Relaxed structures: ZrS2 on Mo0.25W0.75Te2

In the stack, the two sheets are strained by up to about 3% to share a cell.

The stack (Mo7S50Te56W21Zr25), relaxed in r2SCAN+rVV10:
159
Lattice="18.5701 0 0 -9.2851 16.0822 0 0 0 24.0656" pbc="T T F"
Te 3.979 0.766 6.989
Te 13.263 0.767 6.984
Te 0.662 1.912 6.986
Te 9.95 1.916 6.985
Te 6.631 3.065 6.985
Te 15.917 3.063 6.99
Te 3.318 4.212 6.984
Te 12.601 4.21 6.985
Te -0.002 5.363 6.985
Te 9.285 5.361 6.991
Te -3.314 6.509 6.985
Te 5.969 6.506 6.985
Te 2.653 7.659 6.989
Te 11.936 7.66 6.985
Te -0.664 8.805 6.986
Te 8.624 8.807 6.986
Te -3.979 9.955 6.989
Te 5.305 9.958 6.985
Te 1.992 11.105 6.986
Te 11.274 11.102 6.984
Te -1.328 12.255 6.986
Te 7.958 12.253 6.989
Te -4.64 13.402 6.985
Te 4.642 13.399 6.985
Te -7.96 14.553 6.985
Te 1.326 14.55 6.989
Te -1.991 15.697 6.985
Te 7.298 15.7 6.986
Mo 0 0 8.8
W 9.278 0.007 8.796
W 5.974 1.15 8.799
W 15.254 1.143 8.798
W 2.648 2.299 8.798
Mo 11.939 2.298 8.795
W -0.659 3.447 8.799
W 8.619 3.443 8.799
Mo 5.305 4.593 8.797
W 14.59 4.599 8.798
W 1.987 5.738 8.795
W 11.281 5.744 8.799
Mo -1.328 6.895 8.797
W 7.956 6.897 8.8
W 4.652 8.043 8.796
W 13.925 8.032 8.797
W 1.324 9.195 8.798
Mo 10.61 9.189 8.797
W -1.985 10.339 8.8
W 7.293 10.335 8.799
W -5.309 11.49 8.796
Mo 3.98 11.486 8.798
W 0.661 12.631 8.8
W 9.953 12.639 8.796
Mo -2.651 13.785 8.798
W 6.628 13.788 8.799
W -5.969 14.929 8.798
W 3.32 14.933 8.796
Te 3.98 0.765 10.612
Te 13.262 0.764 10.604
Te 0.661 1.914 10.616
Te 9.953 1.919 10.606
Te 6.629 3.064 10.616
Te 15.917 3.062 10.611
Te 3.314 4.211 10.606
Te 12.606 4.209 10.611
Te -0.004 5.368 10.608
Te 9.287 5.361 10.613
Te -3.314 6.51 10.617
Te 5.968 6.502 10.611
Te 2.658 7.658 10.599
Te 11.934 7.66 10.613
Te -0.662 8.807 10.614
Te 8.621 8.811 10.615
Te -3.983 9.95 10.606
Te 5.307 9.956 10.615
Te 1.994 11.105 10.615
Te 11.272 11.104 10.602
Te -1.328 12.254 10.617
Te 7.959 12.257 10.61
Te -4.637 13.399 10.608
Te 4.638 13.397 10.614
Te -7.955 14.554 10.611
Te 1.321 14.554 10.605
Te -1.991 15.7 10.615
Te 7.298 15.697 10.616
S 2.168 1.241 14.191
S 5.882 1.241 14.189
S 9.593 1.237 14.2
S 13.308 1.246 14.204
S 17.024 1.245 14.189
S 0.312 4.454 14.197
S 4.029 4.462 14.201
S 7.738 4.459 14.189
S 11.447 4.461 14.195
S 15.165 4.46 14.191
S -1.547 7.672 14.194
S 2.163 7.676 14.204
S 5.88 7.679 14.194
S 9.597 7.673 14.191
S 13.312 7.677 14.194
S -3.401 10.896 14.195
S 0.307 10.891 14.191
S 4.022 10.894 14.193
S 7.738 10.887 14.193
S 11.454 10.89 14.206
S -5.265 14.11 14.199
S -1.547 14.106 14.193
S 2.17 14.105 14.198
S 5.883 14.11 14.191
S 9.592 14.106 14.194
Zr 0.311 0.17 15.622
Zr 4.025 0.169 15.626
Zr 7.738 0.17 15.625
Zr 11.451 0.17 15.627
Zr 15.165 0.169 15.623
Zr -1.547 3.387 15.624
Zr 2.165 3.387 15.626
Zr 5.881 3.387 15.627
Zr 9.595 3.388 15.627
Zr 13.312 3.387 15.626
Zr -3.405 6.603 15.626
Zr 0.31 6.604 15.627
Zr 4.024 6.602 15.627
Zr 7.738 6.603 15.624
Zr 11.452 6.602 15.625
Zr -5.262 9.818 15.627
Zr -1.547 9.82 15.625
Zr 2.167 9.82 15.626
Zr 5.881 9.819 15.626
Zr 9.595 9.819 15.626
Zr -7.117 13.036 15.628
Zr -3.403 13.035 15.626
Zr 0.31 13.036 15.625
Zr 4.023 13.035 15.627
Zr 7.738 13.037 15.624
S 7.737 15.18 17.05
S 0.311 2.314 17.051
S 4.024 2.314 17.052
S 7.737 2.314 17.052
S 11.451 2.316 17.051
S 15.167 2.316 17.05
S -1.547 5.53 17.052
S 2.167 5.53 17.052
S 5.882 5.532 17.052
S 9.594 5.531 17.052
S 13.31 5.531 17.052
S -3.404 8.747 17.051
S 0.309 8.748 17.051
S 4.024 8.748 17.052
S 7.739 8.747 17.053
S 11.453 8.745 17.052
S -5.26 11.964 17.052
S -1.546 11.965 17.051
S 2.168 11.962 17.052
S 5.881 11.963 17.051
S 9.593 11.963 17.051
S -7.119 15.181 17.052
S -3.403 15.181 17.051
S 0.309 15.179 17.051
S 4.025 15.18 17.051
